Relaxed structures from a DFT study of HfCl4 adsorbed on GaN(0001), with NH2 on three in four of the top Ga atoms and NH3 on the rest

They can include metastable forms and reference structures, such as a clean host or a free molecule. Learned potentials proposed many of the starting structures, and made any amorphous part.

A slab (Ga48H36N60), relaxed in r2SCAN+rVV10 with the first 57 atoms held:
144
Lattice="11.0056 0 0 -5.5028 9.5311 0 0 0 29" pbc="T T F"
H 1.828 0.011 5
H -0.904 1.588 5
H 1.828 3.165 5
H 7.331 3.188 5
H 4.598 4.766 5
H 7.33 6.342 5
H 1.827 6.365 5
H -0.904 7.942 5
H 1.828 9.52 5
N 7.339 0.003 6.02
N 4.586 1.588 5.954
N 10.085 1.588 6.02
N 1.836 3.18 6.02
N 7.339 3.174 6.02
N -0.917 4.766 5.954
N 4.582 4.766 6.02
N -3.667 6.357 6.02
N 1.836 6.351 6.02
N -0.921 7.942 6.02
N 4.586 7.943 5.954
N -3.667 9.528 6.02
Ga 3.708 0.068 6.603
Ga 0.917 1.588 6.64
Ga 6.341 1.589 6.604
Ga 3.708 3.109 6.603
Ga -1.795 3.245 6.604
Ga 0.839 4.766 6.603
Ga 6.42 4.766 6.64
Ga -1.795 6.286 6.603
Ga 3.708 6.422 6.603
Ga 0.917 7.943 6.64
Ga 6.342 7.943 6.603
Ga 3.708 9.463 6.604
N 3.668 0 8.56
N 9.171 0 8.56
N 0.917 1.589 8.56
N 6.42 1.589 8.56
N -1.834 3.177 8.56
N 3.668 3.177 8.56
N 0.917 4.766 8.56
N 6.42 4.766 8.56
N -1.834 6.354 8.56
N 3.668 6.354 8.56
N -4.586 7.943 8.56
N 0.917 7.943 8.56
Ga 1.834 0 9.198
Ga 7.337 0 9.198
Ga -0.917 1.589 9.198
Ga 4.586 1.589 9.198
Ga 1.834 3.177 9.198
Ga 7.337 3.177 9.198
Ga -0.917 4.766 9.198
Ga 4.586 4.766 9.198
Ga -3.668 6.354 9.198
Ga 1.834 6.354 9.198
Ga -0.917 7.943 9.198
Ga 4.586 7.943 9.198
N 1.832 0.006 11.136
N 7.333 0 11.144
N -0.915 1.586 11.144
N 4.587 1.59 11.146
N 1.829 3.174 11.138
N 7.339 3.18 11.144
N -0.917 4.763 11.146
N 4.591 4.763 11.138
N 7.333 6.349 11.136
N 1.834 6.36 11.138
N -0.911 7.941 11.136
N 4.584 7.943 11.146
Ga 9.166 0.002 11.791
Ga 0.916 1.59 11.804
Ga 6.424 1.592 11.791
Ga 3.661 3.181 11.782
Ga 9.173 3.172 11.791
Ga 0.924 4.77 11.782
Ga 6.419 4.765 11.803
Ga 3.668 6.346 11.782
Ga -1.838 6.359 11.777
Ga -4.58 7.944 11.777
Ga 0.918 7.943 11.803
Ga -1.836 9.525 11.776
N 0.915 1.59 13.743
N 6.421 1.6 13.745
N -1.825 3.17 13.745
N 3.653 3.182 13.723
N 0.929 4.777 13.723
N 6.42 4.763 13.743
N 3.672 6.338 13.723
N -1.841 6.362 13.714
N -4.576 7.944 13.714
N 0.919 7.944 13.743
N -1.838 9.522 13.714
N 3.658 9.527 13.745
Ga 4.571 1.587 14.285
Ga -0.911 4.779 14.285
Ga 4.595 7.93 14.285
Ga 1.838 0.001 14.392
Ga 7.32 0.001 14.404
Ga 10.096 1.573 14.404
Ga 1.82 3.18 14.399
Ga 7.347 3.191 14.404
Ga 4.59 4.752 14.399
Ga 1.844 6.365 14.399
Ga 7.334 6.356 14.392
Ga -0.918 7.939 14.392
N 1.902 0.078 16.305
N 7.117 0.051 16.307
N 10.154 1.373 16.307
N 4.462 1.584 16.276
N 1.675 3.249 16.313
N 7.491 3.342 16.307
N 4.603 4.592 16.313
N -0.858 4.875 16.276
N 7.236 6.374 16.305
N 1.976 6.456 16.313
N -0.884 7.845 16.305
N 4.651 7.838 16.276
H 3.568 1.122 16.537
H -0.811 5.879 16.537
H 5.498 7.295 16.537
H 1.001 0.471 16.586
H 5.247 1.046 16.649
H 4.488 2.569 16.589
H -0.019 4.359 16.589
H -1.718 4.464 16.649
H 7.346 5.397 16.586
H 3.785 7.369 16.589
H -0.093 8.43 16.586
H 4.725 8.788 16.649
H 7.348 0.953 16.704
H 9.257 1.121 16.704
H 1.651 2.3 16.678
H 8.156 2.691 16.704
H 2.534 3.626 16.706
H 5.437 5.044 16.678
H 3.848 5.148 16.706
H 1.872 5.524 16.706
H -2.948 6.822 16.699
H 1.167 6.952 16.678
H -1.683 8.332 16.699
H -3.624 8.672 16.699
H -0.484 2.161 16.828
H 6.624 3.266 16.828
H 2.114 8.869 16.828
